Relaxed structures: Rh(111) on LiF(110) (rock salt structure)

The metal film is strained to fit the substrate, and the learned potential PET-MAD placed it. DFT then relaxed the substrate's upper half and the film's two nearest planes, with the rest of the film rigid.

The substrate's slab alone (42 F and 42 Li atoms), relaxed in r2SCAN+rVV10:
84
Lattice="-5.619 3.9732 0 -8.4285 -7.9465 0 0 0 26.9723" pbc="T T F"
F -8.432 -5.959 5.5
F -11.241 -1.986 5.5
F -8.432 -1.986 5.5
F -5.622 -1.986 5.5
F -2.813 -1.986 5.5
F -5.622 1.988 5.5
F -2.813 1.988 5.5
Li -11.239 -3.98 5.62
Li -8.429 -3.98 5.62
Li -5.62 -3.98 5.62
Li -8.429 -0.006 5.62
Li -5.62 -0.006 5.62
Li -2.81 -0.006 5.62
Li -5.62 3.967 5.62
Li -9.837 -5.962 6.802
Li -7.028 -5.962 6.802
Li -9.837 -1.989 6.802
Li -7.028 -1.989 6.802
Li -4.218 -1.989 6.802
Li -7.028 1.984 6.802
Li -4.218 1.984 6.802
F -12.645 -3.972 6.854
F -9.836 -3.972 6.854
F -7.026 -3.972 6.854
F -4.217 -3.972 6.854
F -7.026 0.001 6.854
F -4.217 0.001 6.854
F -1.407 0.001 6.854
F -8.428 -5.96 8.313
Li -11.238 -3.973 8.313
Li -8.428 -3.973 8.313
Li -5.619 -3.973 8.313
F -11.238 -1.987 8.313
F -8.428 -1.987 8.313
F -5.619 -1.987 8.313
F -2.809 -1.987 8.313
Li -8.428 0 8.313
Li -5.619 0 8.313
Li -2.809 0 8.313
Li 0 0 8.313
F -5.619 1.987 8.313
F -2.809 1.987 8.313
Li -9.835 -5.96 9.657
Li -7.026 -5.96 9.657
F -12.645 -3.973 9.681
F -9.835 -3.973 9.681
F -7.026 -3.973 9.681
F -4.216 -3.973 9.681
Li -9.835 -1.987 9.657
Li -7.026 -1.987 9.657
Li -4.216 -1.987 9.657
F -7.026 0 9.681
F -4.216 0 9.681
F -1.407 0 9.681
Li -7.026 1.987 9.657
Li -4.216 1.987 9.657
F -8.431 -5.96 11.12
F -11.241 -1.987 11.12
F -8.431 -1.987 11.12
F -5.622 -1.987 11.12
F -2.813 -1.987 11.12
F -5.622 1.987 11.12
F -2.812 1.987 11.12
Li -11.241 -3.974 11.184
Li -8.432 -3.974 11.184
Li -5.622 -3.974 11.184
Li -8.432 0 11.184
Li -5.622 0 11.184
Li -2.813 0 11.184
Li -0.003 0 11.184
Li -9.837 -5.96 12.353
Li -7.027 -5.96 12.353
Li -9.837 -1.987 12.353
Li -7.027 -1.987 12.353
Li -4.218 -1.987 12.353
Li -7.027 1.986 12.353
Li -4.218 1.986 12.353
F -12.646 -3.974 12.469
F -9.837 -3.974 12.469
F -7.027 -3.974 12.469
F -4.218 -3.974 12.469
F -7.027 -0.001 12.469
F -4.218 -0.001 12.469
F -1.408 -0.001 12.469

The strained film alone (52 Rh atoms), relaxed in r2SCAN+rVV10:
52
Lattice="-5.619 3.9732 0 -8.4285 -7.9465 0 0 0 26.9723" pbc="T T F"
Rh -8.425 -6.255 14.838
Rh -12.531 -4.421 14.838
Rh -9.937 -4.115 14.838
Rh -7.344 -3.81 14.838
Rh -4.751 -3.504 14.838
Rh -11.45 -1.976 14.838
Rh -8.857 -1.67 14.838
Rh -6.263 -1.365 14.838
Rh -3.67 -1.059 14.838
Rh -1.077 -0.753 14.838
Rh -7.776 0.775 14.838
Rh -5.183 1.08 14.838
Rh -2.589 1.386 14.838
Rh -11.149 -5.045 17.021
Rh -8.555 -4.739 17.021
Rh -5.962 -4.433 17.021
Rh -12.661 -2.905 17.021
Rh -10.068 -2.6 17.021
Rh -7.474 -2.294 17.021
Rh -4.881 -1.988 17.021
Rh -2.288 -1.683 17.021
Rh -8.987 -0.155 17.021
Rh -6.394 0.151 17.021
Rh -3.801 0.457 17.021
Rh -1.207 0.762 17.021
Rh -5.313 2.596 17.021
Rh -9.764 -5.666 19.199
Rh -7.171 -5.36 19.199
Rh -13.87 -3.832 19.199
Rh -11.277 -3.526 19.199
Rh -8.684 -3.221 19.199
Rh -6.09 -2.915 19.199
Rh -3.497 -2.609 19.199
Rh -10.196 -1.081 19.199
Rh -7.603 -0.776 19.199
Rh -5.01 -0.47 19.199
Rh -2.416 -0.164 19.199
Rh -6.522 1.669 19.199
Rh -3.929 1.975 19.199
Rh -8.395 -6.277 21.386
Rh -12.502 -4.443 21.386
Rh -9.908 -4.138 21.386
Rh -7.315 -3.832 21.386
Rh -4.721 -3.526 21.386
Rh -11.421 -1.998 21.386
Rh -8.828 -1.693 21.386
Rh -6.234 -1.387 21.386
Rh -3.641 -1.081 21.386
Rh -1.047 -0.776 21.386
Rh -7.747 0.753 21.386
Rh -5.154 1.058 21.386
Rh -2.56 1.364 21.386
